Computed properties of HfZr2Se3Te3 (P31m)

HfZr2Se3Te3 was built from ZrSeTe (P3m1; itself a constructed crystal) by replacing 33.3% of the Zr by Hf in an ordered pattern.

How was it computed?
r2SCAN+D3(BJ): meta-GGA DFT (our DFT code), gave the structure
rVV10: plane-wave DFT (our DFT code), relaxed for itself
LDA: plane-wave DFT (VASP), relaxed for itself
vdW-DF3-opt1: plane-wave DFT (Quantum ESPRESSO), relaxed for itself

Computing times, on virtual CPUs of a shared AMD EPYC server
Method | k-points | One run
r2SCAN+D3(BJ) (our DFT code) | 5×6×6 | 1.8 min on 1 CPU
rVV10 (our DFT code) | 5×6×6 | 71 s on 1 CPU
LDA (VASP) | 5×6×6 | not given
vdW-DF3-opt1 (Quantum ESPRESSO) | 5×6×6 | not given
r2SCAN (VASP) | 5×6×6 | not given
HSE06+D3(BJ) (VASP) | 6×6×6 | not given
HISS+SOC (our DFT code) | 5×6×6 | 11 min on 16 CPUs
One run is the wall time to compute the 9-atom cell from scratch, at fixed geometry with those k-points, plus any analysis of its bands, orbitals and charges, which differs between methods. HSE06+D3(BJ) (VASP) takes its exact exchange from every second k-point along each axis.

vdW-DF3-opt1 is a nonlocal van der Waals functional of the third generation, whose exchange and kernel were fitted together to molecular dimers. The density of states is a broadened average over interpolated bands, and can be 20% or more from the value at the Fermi level itself.

Where are the atoms?
The crystal is trigonal (P31m). Its primitive cell in fractional coordinates:
a, b, c = 6.491, 6.717, 6.717 Å; α, β, γ = 120°, 90°, 90°
Se 0.7735 0 0.6709
Se 0.7735 0.3291 0.3291
Se 0.7735 0.6709 0
Hf 0.0014 0 0
Zr 0.9987 0.3333 0.6667
Zr 0.9987 0.6667 0.3333
Te 0.2839 0.3322 0
Te 0.2839 0.6678 0.6678
Te 0.2839 0 0.3322

What does the calculation predict?
Property | Method and value
Formation energy (eV/atom) | r2SCAN+D3(BJ) gives −1.299, rVV10 gives −1.056, LDA gives −1.103, vdW-DF3-opt1 gives −1.121
Volume per atom (Å³) | r2SCAN+D3(BJ) gives 28.18, rVV10 gives 28.70, LDA gives 25.73, vdW-DF3-opt1 gives 27.11
Bulk modulus (GPa) | rVV10 gives 31
Density of states within 0.4 eV of E_F (states/eV per atom) | r2SCAN+D3(BJ) gives 0.18, rVV10 gives 0.27, LDA gives 0.30, vdW-DF3-opt1 gives 0.28
Shear modulus (GPa) | rVV10 gives 20

It has no band gap in r2SCAN+D3(BJ).

What is known of its stability?
At 0 K, r2SCAN+D3(BJ) finds no imaginary vibration at the zone centre.